Ca2Pd10AlGa3 (Amm2)

This crystal was built from CaPd5Al2 (I4/mmm; itself a constructed crystal) by replacing 75% of the Al by Ga in an ordered pattern.

Method
VASP relaxed the cell in r2SCAN, with PBE PAW potentials (Al, Ca_sv, Ga_d, Pd), a 450 eV cutoff, Gaussian smearing of 0.1 eV. A copy was also relaxed with PBEsol (VASP) and the machine-learned potential SevenNet-0.

Computing times, on virtual CPUs of a shared Intel Xeon server
Method | k-points | One run
r2SCAN (VASP) | 5×5×5 | 2.6 min on 6 CPUs
PBEsol (VASP) | 5×5×5 | 2.6 min on 4 CPUs
r2SCAN-L (VASP) | 5×5×5 | 4.6 min on 4 CPUs
SevenNet-0 | n/a | under 1 s on 1 CPU
One run is the wall time to compute the 16-atom cell from scratch, at fixed geometry with those k-points, plus any analysis of its bands, orbitals and charges, which differs between methods.

The density of states is a broadened average over interpolated bands, and can be 20% or more from the value at the Fermi level itself. The k-mesh alone can make changes of about 3% in the density of states, so its trend here is hardly resolved.

Structure
data_Ca2Pd10AlGa3
_symmetry_space_group_name_H-M 'Amm2'
_symmetry_Int_Tables_number 38
_cell_length_a 5.863
_cell_length_b 5.859
_cell_length_c 14.785
_cell_angle_alpha 90
_cell_angle_beta 90
_cell_angle_gamma 90
loop_
_atom_site_label
_atom_site_fract_x
_atom_site_fract_y
_atom_site_fract_z
Al1 0 0 0.7475
Ga1 0.5 0 0.2474
Ga2 0.5 0 0.7524
Ga3 0 0 0.2523
Ca1 0 0 0.0001
Ca2 0.5 0 0.5
Pd1 0 0 0.5006
Pd2 0.5 0 0.9993
Pd3 0.2487 0.251 0.3546
Pd4 0.2495 0.2507 0.1454

Properties
Method | Formation energy (eV/atom) | Volume per atom (Å³) | Bulk modulus (GPa) | Density of states within 0.4 eV of E_F (states/eV per atom)
r2SCAN | −0.706 | 15.87 | n/a | 0.33
PBEsol | −0.693 | 15.49 | n/a | 0.35
SevenNet-0 | −0.719 | 16.28 | 118 | n/a

It has no band gap in r2SCAN.

Stability
At 0 K, SevenNet-0 finds no imaginary vibration in a supercell of 64 atoms.